Relaxed crystal structures

Ni2Pt3Ag2 (I4/mmm), relaxed in r2SCAN:
{"group": "I4/mmm", "cell": {"a": 2.763, "c": 26.661}, "sites": [["Pt", "2a", 0, 0, 0], ["Ni", "4e", 0, 0, 0.4342], ["Pt", "4e", 0, 0, 0.1292], ["Ag", "4e", 0, 0, 0.2908]]}

Ni2Pt3Au2 (I4/mmm), relaxed in r2SCAN:
{"group": "I4/mmm", "cell": {"a": 2.778, "c": 26.641}, "sites": [["Pt", "2a", 0, 0, 0], ["Ni", "4e", 0, 0, 0.4347], ["Pt", "4e", 0, 0, 0.1282], ["Au", "4e", 0, 0, 0.2916]]}

NiPtGe (P4/nmm), relaxed in r2SCAN:
{"group": "P4/nmm", "origin": 2, "cell": {"a": 3.64, "c": 6.147}, "sites": [["Ni", "2a", 0.75, 0.25, 0], ["Pt", "2c", 0.25, 0.25, 0.3571], ["Ge", "2c", 0.25, 0.25, 0.7535]]}

Ni3Pt2Te (P4/nmm), relaxed in r2SCAN:
{"group": "P4/nmm", "origin": 2, "cell": {"a": 3.811, "c": 13.427}, "sites": [["Ni", "2a", 0.75, 0.25, 0], ["Pt", "2c", 0.25, 0.25, 0.1335], ["Pt", "2c", 0.25, 0.25, 0.8684], ["Ni", "4f", 0.75, 0.25, 0.2681], ["Te", "2c", 0.25, 0.25, 0.3887]]}

Ni7Pt4Te (I4/mmm), relaxed in r2SCAN:
{"group": "I4/mmm", "cell": {"a": 3.762, "c": 48.702}, "sites": [["Pt", "2a", 0, 0, 0], ["Pt", "2b", 0, 0, 0.5], ["Ni", "8g", 0, 0.5, 0.0374], ["Pt", "4e", 0, 0, 0.0748], ["Pt", "4e", 0, 0, 0.4248], ["Ni", "8g", 0, 0.5, 0.1124], ["Pt", "4e", 0, 0, 0.1478], ["Ni", "4e", 0, 0, 0.353], ["Ni", "8g", 0, 0.5, 0.1836], ["Te", "4e", 0, 0, 0.2175]]}

Ni7Pt4Te (Immm), relaxed in r2SCAN:
{"group": "Immm", "cell": {"a": 3.753, "b": 3.757, "c": 48.25}, "sites": [["Ni", "2b", 0, 0.5, 0.5], ["Ni", "2d", 0.5, 0, 0.5], ["Pt", "4i", 0, 0, 0.0359], ["Ni", "4i", 0, 0, 0.4641], ["Ni", "4j", 0.5, 0, 0.0719], ["Ni", "4j", 0.5, 0, 0.428], ["Pt", "4i", 0, 0, 0.108], ["Ni", "4i", 0, 0, 0.3921], ["Ni", "4j", 0.5, 0, 0.144], ["Ni", "4j", 0.5, 0, 0.3569], ["Pt", "4i", 0, 0, 0.1819], ["Pt", "4i", 0, 0, 0.3184], ["Te", "4j", 0.5, 0, 0.2211]]}

Ni7Pt4Te (P4/mmm), relaxed in r2SCAN:
{"group": "P4/mmm", "cell": {"a": 3.815, "c": 10.702}, "sites": [["Te", "1a", 0, 0, 0], ["Ni", "1c", 0.5, 0.5, 0], ["Ni", "4i", 0, 0.5, 0.1638], ["Pt", "2g", 0, 0, 0.3362], ["Pt", "2h", 0.5, 0.5, 0.3308], ["Ni", "2e", 0, 0.5, 0.5]]}
